Relaxed surfaces of Au (P63/mmc)

Miller indices refer to the conventional cell with roughly a = 5.7 Å, c = 28.0 Å. A slab's termination, or an adsorbate's site, needn't be the most stable one. Unless it was free, the lattice is the bulk crystal's, which may come from another functional.

A (10-11) slab (Au126), relaxed in r2SCAN+rVV10 with the first 61 atoms held:
126
Lattice="5.6686 0 0 2.8343 28.6118 0 0 0 29.5448" pbc="T T F"
Au 4.277 14.989 11.542
Au 7.061 14.989 11.542
Au 2.834 10.667 11.634
Au 5.669 10.754 11.62
Au 2.834 3.092 11.946
Au 5.669 3.127 11.949
Au 1.442 0.548 12.319
Au 4.226 0.548 12.319
Au 4.256 19.844 12.375
Au 7.081 19.844 12.375
Au 2.834 7.985 12.799
Au 5.669 7.951 12.789
Au 2.834 17.291 12.762
Au 5.669 17.257 12.752
Au 2.834 26.927 12.776
Au 1.422 5.399 13.176
Au 4.247 5.399 13.176
Au 4.277 24.695 13.232
Au 7.061 24.695 13.232
Au 2.834 22.115 13.602
Au 5.669 22.151 13.605
Au 2.834 14.489 13.931
Au 5.669 14.575 13.917
Au 1.442 10.253 14.009
Au 4.226 10.253 14.009
Au 1.42 2.705 14.372
Au 4.248 2.705 14.372
Au 2.834 0.043 14.737
Au 5.669 0.119 14.78
Au 2.834 19.423 14.791
Au 5.669 19.424 14.785
Au 1.42 7.529 15.213
Au 4.248 7.529 15.213
Au 5.669 12.2 15.194
Au 4.248 16.871 15.175
Au 7.089 16.871 15.175
Au 2.834 4.977 15.597
Au 5.669 4.976 15.602
Au 5.669 24.281 15.607
Au 2.834 24.358 15.65
Au 4.248 21.695 16.015
Au 7.089 21.695 16.015
Au 1.442 14.147 16.378
Au 4.226 14.147 16.378
Au 5.669 9.825 16.471
Au 2.834 9.911 16.456
Au 5.669 2.249 16.783
Au 2.834 2.285 16.785
Au 4.247 19.002 17.212
Au 7.091 19.002 17.212
Au 4.226 28.317 17.155
Au 7.111 28.317 17.155
Au 2.834 7.109 17.625
Au 5.669 7.143 17.635
Au 2.834 16.415 17.589
Au 5.669 16.449 17.598
Au 5.669 26.085 17.612
Au 1.412 4.556 18.012
Au 4.256 4.556 18.012
Au 4.226 23.852 18.068
Au 7.111 23.852 18.068
Au 5.668 3.939 7.163
Au 2.834 3.982 7.153
Au 1.407 1.512 7.568
Au 4.26 1.51 7.568
Au 1.407 6.284 7.917
Au 4.261 6.284 7.917
Au 2.834 8.704 7.969
Au 5.668 8.741 7.996
Au 5.666 27.761 7.965
Au 4.241 25.521 8.404
Au 7.091 25.521 8.404
Au 2.833 23.09 8.788
Au 5.667 23.063 8.808
Au 1.407 10.904 9.163
Au 4.262 10.905 9.164
Au 2.834 15.744 9.297
Au 5.669 15.813 9.285
Au 1.415 3.607 9.583
Au 4.253 3.607 9.583
Au 2.834 20.469 9.821
Au 5.668 20.454 9.827
Au 5.668 0.823 9.924
Au 2.834 0.94 9.975
Au 2.832 13.039 10.197
Au 4.243 18.038 10.151
Au 7.094 18.038 10.151
Au 1.415 8.273 10.394
Au 4.254 8.273 10.394
Au 2.835 5.825 10.677
Au 5.669 5.826 10.655
Au 2.833 25.17 10.775
Au 5.667 25.345 10.887
Au 4.255 22.572 11.198
Au 7.081 22.573 11.198
Au 2.835 21.224 18.423
Au 5.669 21.175 18.425
Au 5.669 13.548 18.738
Au 2.835 13.561 18.715
Au 1.407 9.527 18.794
Au 4.262 9.521 18.793
Au 1.42 1.867 19.41
Au 4.249 1.867 19.41
Au 2.834 28.066 19.557
Au 5.669 28.053 19.569
Au 2.834 18.573 19.665
Au 5.668 18.571 19.669
Au 4.251 16.013 19.936
Au 7.087 16.012 19.936
Au 1.419 6.47 20.241
Au 4.249 6.47 20.24
Au 2.841 11.347 20.31
Au 2.834 4.059 20.414
Au 5.669 4.056 20.429
Au 2.834 23.12 20.438
Au 5.668 23.102 20.41
Au 5.669 8.725 21.041
Au 4.25 20.718 21.046
Au 7.087 20.717 21.045
Au 2.834 8.716 21.076
Au 1.401 13.476 21.239
Au 4.274 13.478 21.24
Au 4.254 18.119 22.114
Au 7.084 18.119 22.115
Au 2.835 15.685 22.399
Au 5.67 15.659 22.367

A (0001) slab (Au42), relaxed in r2SCAN+rVV10 with the first 29 atoms held:
42
Lattice="5.6686 0 0 -2.8343 4.9092 0 0 0 40.3693" pbc="T T F"
Au 0 1.64 11.709
Au 2.834 1.636 11.673
Au -1.414 4.089 11.709
Au 1.414 4.089 11.709
Au 1.422 0.821 14.157
Au 4.247 0.821 14.157
Au 0 3.273 14.157
Au 2.834 3.267 14.157
Au 0 1.64 16.605
Au 2.834 1.636 16.64
Au -1.414 4.089 16.605
Au 1.414 4.089 16.605
Au 1.442 0.833 19.083
Au 4.226 0.833 19.083
Au 2.834 3.244 19.083
Au 0 3.273 19.166
Au 0 0 21.204
Au 2.834 1.636 23.242
Au 0 1.666 23.325
Au -1.392 4.076 23.325
Au 1.392 4.076 23.325
Au 1.42 0.82 25.802
Au 4.248 0.82 25.802
Au 0 3.273 25.767
Au 2.834 3.269 25.802
Au 0 1.642 28.251
Au 2.834 1.636 28.251
Au -1.412 4.088 28.251
Au 1.412 4.088 28.251
Au 0 0 7.094
Au 1.441 0.832 9.222
Au 4.228 0.832 9.222
Au 2.834 3.246 9.222
Au 0 3.273 9.194
Au 1.417 0.818 30.71
Au 4.252 0.818 30.71
Au 0 3.273 30.716
Au 2.834 3.273 30.71
Au 0 1.637 33.22
Au 2.834 1.636 33.217
Au -1.417 4.091 33.22
Au 1.417 4.091 33.22

A (10-10) slab (Au126), relaxed in r2SCAN+rVV10 with the first 44 atoms held:
126
Lattice="5.6686 0 0 0 28.1875 0 0 0 28.9476" pbc="T T F"
Au 2.834 0 12.019
Au 2.834 14.094 12.019
Au 1.414 4.599 12.839
Au 4.255 4.599 12.839
Au 1.414 9.495 12.839
Au 4.255 9.495 12.839
Au 1.412 21.141 12.84
Au 4.256 21.141 12.84
Au 1.392 16.215 12.852
Au 4.277 16.215 12.852
Au 1.392 26.067 12.852
Au 4.277 26.067 12.852
Au 0 2.038 13.656
Au 2.834 2.121 13.685
Au 0 7.047 13.656
Au 2.834 7.047 13.661
Au 2.834 11.973 13.685
Au 0 12.056 13.656
Au 0 18.657 13.656
Au 2.834 18.692 13.659
Au 0 23.624 13.656
Au 2.834 23.589 13.659
Au 0 4.599 15.288
Au 2.834 4.563 15.292
Au 0 9.495 15.288
Au 2.834 9.53 15.292
Au 2.834 16.132 15.292
Au 0 16.215 15.263
Au 0 21.141 15.286
Au 2.834 21.141 15.292
Au 0 26.067 15.263
Au 2.834 26.149 15.292
Au 1.442 2.121 16.096
Au 4.226 2.121 16.096
Au 1.422 7.047 16.107
Au 4.247 7.047 16.107
Au 1.442 11.973 16.096
Au 4.226 11.973 16.096
Au 1.42 18.692 16.108
Au 4.248 18.692 16.108
Au 1.42 23.589 16.108
Au 4.248 23.589 16.108
Au 0 0 16.928
Au 0 14.094 16.928
Au 0 17.325 7.794
Au 2.834 17.318 7.823
Au 0 22.105 7.789
Au 2.834 22.1 7.788
Au 1.415 5.176 8.023
Au 4.253 5.176 8.023
Au 1.417 10.057 7.994
Au 4.251 10.057 7.994
Au 1.418 19.686 8.114
Au 4.251 19.686 8.114
Au 0 7.59 8.188
Au 2.834 7.589 8.195
Au 1.417 14.864 8.314
Au 4.252 14.864 8.314
Au 0 12.463 8.478
Au 2.834 12.465 8.453
Au 1.422 24.361 8.519
Au 4.247 24.361 8.519
Au 0 2.727 8.705
Au 2.834 2.738 8.725
Au 0 16.336 10.327
Au 0 9.537 10.389
Au 2.834 9.524 10.394
Au 2.834 16.299 10.361
Au 0 21.02 10.358
Au 2.834 21.028 10.362
Au 0 25.859 10.413
Au 2.834 25.915 10.384
Au 0 4.806 10.482
Au 2.834 4.852 10.47
Au 1.432 11.89 11.031
Au 4.237 11.89 11.031
Au 1.391 2.154 11.135
Au 4.278 2.154 11.135
Au 1.41 7.169 11.071
Au 4.258 7.169 11.071
Au 1.421 18.672 11.103
Au 4.248 18.672 11.103
Au 1.421 23.433 11.169
Au 4.248 23.433 11.169
Au 0 14.061 11.857
Au 2.834 28.155 17.091
Au 1.414 4.579 17.845
Au 4.255 4.579 17.845
Au 1.414 9.339 17.779
Au 4.255 9.339 17.779
Au 1.443 16.248 17.813
Au 4.225 16.248 17.813
Au 1.424 21.263 17.877
Au 4.245 21.263 17.877
Au 1.402 25.984 17.917
Au 4.266 25.984 17.917
Au 2.834 11.765 18.534
Au 0 18.946 18.478
Au 2.834 18.899 18.465
Au 0 2.205 18.587
Au 2.834 2.242 18.62
Au 0 6.935 18.586
Au 2.834 6.926 18.59
Au 0 11.822 18.564
Au 0 23.617 18.553
Au 2.834 23.63 18.558
Au 0 16.831 20.223
Au 2.834 16.821 20.242
Au 1.413 10.267 20.429
Au 4.256 10.267 20.429
Au 0 26.558 20.494
Au 2.834 26.557 20.47
Au 1.417 0.77 20.634
Au 4.251 0.77 20.634
Au 1.417 5.592 20.833
Au 4.252 5.592 20.833
Au 0 21.683 20.753
Au 2.834 21.684 20.759
Au 1.419 19.27 20.925
Au 4.249 19.27 20.925
Au 1.417 24.151 20.954
Au 4.252 24.151 20.954
Au 0 3.224 21.125
Au 2.834 3.231 21.154
Au 0 8.006 21.159
Au 2.834 8.011 21.159

A (11-20) slab (Au168), relaxed in r2SCAN+rVV10:
168
Lattice="9.8184 0 0 0 28.1875 0 0 0 25.6077" pbc="T T F"
Au 6.309 7.047 7.34
Au 3.51 21.141 7.34
Au 4.888 4.638 7.386
Au 4.888 9.456 7.386
Au 4.93 18.732 7.386
Au 4.93 23.549 7.386
Au 4.909 0 7.937
Au 3.603 7.047 7.891
Au 4.909 14.094 7.937
Au 6.216 21.141 7.891
Au 3.623 2.339 8.338
Au 3.623 11.755 8.338
Au 6.195 16.433 8.338
Au 6.195 25.849 8.338
Au 2.333 4.696 8.508
Au 7.409 4.696 8.472
Au 8.868 7.047 8.516
Au 2.333 9.397 8.508
Au 7.409 9.398 8.472
Au 2.41 18.79 8.472
Au 7.485 18.79 8.508
Au 0.95 21.141 8.516
Au 2.41 23.491 8.472
Au 7.485 23.491 8.508
Au 6.321 2.226 8.654
Au 6.321 11.868 8.654
Au 3.497 16.32 8.654
Au 3.497 25.961 8.654
Au 0 0 9.575
Au 0 14.094 9.575
Au 1.523 7.047 9.793
Au 8.295 21.141 9.793
Au 9.759 4.665 9.854
Au 9.759 9.428 9.854
Au 0.059 18.759 9.854
Au 0.059 23.522 9.854
Au 1.426 2.302 9.971
Au 1.426 11.792 9.971
Au 8.392 16.395 9.971
Au 8.392 25.886 9.971
Au 4.873 4.447 10.108
Au 6.437 7.047 10.08
Au 4.873 9.647 10.108
Au 4.945 18.541 10.108
Au 3.382 21.141 10.08
Au 4.945 23.741 10.108
Au 3.471 0.291 10.287
Au 8.461 2.23 10.346
Au 8.461 11.864 10.346
Au 3.471 13.802 10.287
Au 6.348 14.385 10.287
Au 1.357 16.323 10.346
Au 1.357 25.958 10.346
Au 6.348 27.896 10.287
Au 3.997 7.047 11.248
Au 5.821 21.141 11.248
Au 2.379 4.667 11.342
Au 2.379 9.426 11.342
Au 7.439 18.761 11.342
Au 7.439 23.52 11.342
Au 7.343 4.609 11.408
Au 8.977 7.047 11.441
Au 7.343 9.485 11.408
Au 2.475 18.703 11.408
Au 0.841 21.141 11.441
Au 2.475 23.579 11.408
Au 5.85 2.14 11.547
Au 5.85 11.954 11.547
Au 3.968 16.234 11.547
Au 3.968 26.047 11.547
Au 1.321 0.252 12.042
Au 1.321 13.842 12.042
Au 8.497 14.346 12.042
Au 8.497 27.935 12.042
Au 3.265 2.257 12.381
Au 3.265 11.837 12.381
Au 6.554 16.351 12.381
Au 6.554 25.93 12.381
Au 9.784 4.539 12.744
Au 9.784 9.555 12.744
Au 0.035 18.632 12.744
Au 0.035 23.649 12.744
Au 1.595 7.047 12.761
Au 6.504 7.047 12.846
Au 3.314 21.141 12.846
Au 8.224 21.141 12.761
Au 4.874 4.539 12.864
Au 4.874 9.555 12.864
Au 4.944 18.632 12.864
Au 4.944 23.649 12.864
Au 8.174 2.257 13.226
Au 8.174 11.837 13.226
Au 1.644 16.351 13.226
Au 1.644 25.93 13.226
Au 6.23 0.252 13.566
Au 6.23 13.842 13.566
Au 3.588 14.346 13.566
Au 3.588 27.935 13.566
Au 0.941 2.14 14.06
Au 0.941 11.954 14.06
Au 8.877 16.234 14.06
Au 8.877 26.047 14.06
Au 2.434 4.609 14.2
Au 4.068 7.047 14.167
Au 2.434 9.485 14.2
Au 7.384 18.703 14.2
Au 5.75 21.141 14.167
Au 7.384 23.579 14.2
Au 7.288 4.667 14.266
Au 7.288 9.426 14.266
Au 2.53 18.761 14.266
Au 2.53 23.52 14.266
Au 8.906 7.047 14.36
Au 0.912 21.141 14.36
Au 8.38 0.291 15.321
Au 3.552 2.23 15.262
Au 3.552 11.864 15.262
Au 8.38 13.802 15.321
Au 1.439 14.385 15.321
Au 6.267 16.323 15.262
Au 6.267 25.958 15.262
Au 1.439 27.896 15.321
Au 9.782 4.447 15.5
Au 1.528 7.047 15.528
Au 9.782 9.647 15.5
Au 0.036 18.541 15.5
Au 8.291 21.141 15.528
Au 0.036 23.741 15.5
Au 6.336 2.302 15.636
Au 6.336 11.792 15.636
Au 3.483 16.395 15.636
Au 3.483 25.886 15.636
Au 4.85 4.665 15.754
Au 6.432 7.047 15.815
Au 4.85 9.428 15.754
Au 4.968 18.759 15.754
Au 3.386 21.141 15.815
Au 4.968 23.522 15.754
Au 4.909 0 16.033
Au 4.909 14.094 16.033
Au 1.412 2.226 16.953
Au 1.412 11.868 16.953
Au 8.406 16.32 16.953
Au 8.406 25.961 16.953
Au 2.5 4.696 17.136
Au 7.242 4.696 17.1
Au 3.959 7.047 17.091
Au 2.5 9.398 17.136
Au 7.242 9.397 17.1
Au 2.576 18.79 17.1
Au 7.319 18.79 17.136
Au 5.859 21.141 17.091
Au 2.576 23.491 17.1
Au 7.319 23.491 17.136
Au 8.532 2.339 17.269
Au 8.532 11.755 17.269
Au 1.286 16.433 17.269
Au 1.286 25.849 17.269
Au 0 0 17.671
Au 8.512 7.047 17.717
Au 0 14.094 17.671
Au 1.307 21.141 17.717
Au 9.797 4.638 18.222
Au 9.797 9.456 18.222
Au 0.021 18.732 18.222
Au 0.021 23.549 18.222
Au 1.399 7.047 18.268
Au 8.419 21.141 18.268

A (11-21) slab (Au168), relaxed in r2SCAN+rVV10 with the first 67 atoms held:
168
Lattice="9.8184 0 0 4.9092 28.3297 0 0 0 26.9607" pbc="T T F"
Au 4.076 15.427 11.34
Au 8.182 1.177 11.357
Au 3.244 1.26 11.365
Au 8.986 15.422 11.39
Au 1.636 3.69 11.61
Au 6.549 3.725 11.613
Au 5.729 17.89 11.61
Au 10.638 17.889 11.616
Au 3.267 6.161 11.858
Au 8.182 6.161 11.858
Au 4.088 20.326 11.853
Au 8.997 20.325 11.863
Au 1.636 8.632 12.107
Au 6.549 8.597 12.103
Au 5.729 22.762 12.1
Au 10.638 22.761 12.106
Au 13.895 25.229 12.326
Au 3.244 11.062 12.351
Au 8.182 11.144 12.359
Au 8.986 25.224 12.376
Au 4.909 13.172 12.563
Au 0.833 1.12 12.75
Au 5.742 1.115 12.8
Au 11.455 15.2 12.767
Au 6.575 15.283 12.775
Au 4.089 3.583 13.026
Au 8.998 3.583 13.02
Au 3.269 17.748 13.023
Au 8.182 17.713 13.02
Au 5.73 6.019 13.273
Au 10.639 6.02 13.263
Au 6.551 20.184 13.268
Au 11.455 20.184 13.268
Au 4.089 8.455 13.516
Au 8.998 8.455 13.51
Au 13.088 22.62 13.513
Au 8.182 22.655 13.517
Au 10.651 10.923 13.736
Au 5.742 10.918 13.786
Au 6.575 25.085 13.761
Au 11.455 25.167 13.769
Au 4.909 27.195 13.973
Au 3.273 0.894 14.177
Au 8.153 0.976 14.185
Au 4.076 15.138 14.21
Au 8.986 15.143 14.16
Au 1.64 3.441 14.433
Au 6.546 3.406 14.43
Au 5.729 17.606 14.436
Au 10.638 17.606 14.43
Au 3.273 5.877 14.678
Au 8.176 5.877 14.678
Au 4.088 20.042 14.683
Au 8.997 20.043 14.673
Au 1.64 8.313 14.923
Au 6.546 8.348 14.927
Au 5.729 22.478 14.926
Au 10.638 22.478 14.92
Au 8.986 24.946 15.146
Au 8.153 10.778 15.171
Au 3.273 10.861 15.179
Au 13.895 24.941 15.196
Au 9.818 12.889 15.383
Au 0.833 0.832 15.621
Au 5.742 0.837 15.57
Au 6.546 14.917 15.587
Au 11.484 14.999 15.595
Au 0.814 1.798 7.387
Au 9.102 4.146 7.538
Au 10.518 6.526 7.765
Au 9.086 8.901 8.024
Au 8.107 23.201 8.058
Au 1.974 4.135 8.264
Au 10.613 11.203 8.34
Au 6.516 25.468 8.305
Au 7.849 6.456 8.544
Au 4.934 27.679 8.488
Au 8.159 1.619 8.599
Au 3.271 1.721 8.633
Au 9.024 16.001 8.692
Au 6.609 3.973 8.785
Au 1.944 8.77 8.8
Au 10.604 18.31 8.835
Au 5.645 18.248 8.85
Au 9.068 20.706 8.942
Au 3.282 6.411 8.995
Au 4.119 20.538 9.068
Au 5.584 22.932 9.147
Au 6.605 8.866 9.287
Au 10.611 23.041 9.255
Au 8.127 11.213 9.55
Au 9.001 25.398 9.535
Au 3.238 11.102 9.592
Au 9.728 13.5 9.574
Au 13.88 25.375 9.556
Au 5.728 1.507 9.889
Au 11.485 15.641 9.978
Au 6.55 15.797 9.971
Au 8.13 18.244 10.038
Au 0.821 1.398 10.075
Au 4.119 3.95 10.098
Au 3.233 17.954 10.08
Au 9.061 3.955 10.271
Au 5.744 6.3 10.31
Au 11.486 20.506 10.33
Au 6.584 20.551 10.318
Au 10.624 6.322 10.5
Au 4.121 8.643 10.571
Au 13.054 22.891 10.58
Au 9.069 8.695 10.756
Au 8.125 22.88 10.758
Au 5.709 11.111 10.866
Au 11.482 25.275 10.889
Au 10.628 11.401 11.077
Au 6.548 25.577 11.054
Au 9.877 27.479 11.053
Au 4.147 3.39 15.793
Au 8.167 17.464 15.819
Au 9.024 3.334 15.939
Au 3.239 17.42 15.862
Au 5.718 5.749 16.04
Au 6.537 19.871 16.071
Au 11.432 19.898 16.101
Au 10.651 5.703 16.212
Au 4.158 8.12 16.263
Au 13.022 22.288 16.275
Au 9.03 8.052 16.427
Au 8.179 22.185 16.441
Au 5.719 10.788 16.487
Au 11.517 24.964 16.498
Au 10.621 10.53 16.635
Au 6.596 24.596 16.61
Au 4.09 14.682 16.876
Au 9.637 26.948 16.906
Au 3.205 0.86 17.015
Au 8.202 0.867 16.971
Au 9.007 14.895 17.09
Au 1.659 3.133 17.245
Au 5.594 17.231 17.316
Au 10.57 17.353 17.379
Au 8.207 5.54 17.528
Au 4.115 19.669 17.585
Au 8.991 19.656 17.638
Au 1.688 8.01 17.738
Au 6.883 3.182 17.771
Au 3.226 10.342 17.946
Au 8.153 10.259 17.887
Au 5.768 22.027 17.878
Au 9.072 24.428 17.885
Au 14.013 24.351 17.92
Au 2.928 5.508 17.987
Au 10.365 21.967 18.12
Au 6.869 7.803 18.2
Au 5.732 0.768 18.286
Au 4.877 12.544 18.397
Au 6.574 14.738 18.384
Au 11.47 14.926 18.364
Au 4.176 3.072 18.523
Au 8.042 17.096 18.586
Au 5.613 5.417 18.763
Au 3.189 17.284 18.799
Au 6.561 19.468 18.829
Au 11.497 19.57 18.906
Au 4.175 7.78 18.987
Au 13.03 21.896 19.026
Au 5.716 10.069 19.149
Au 11.542 24.221 19.101
Au 4.094 14.868 19.6
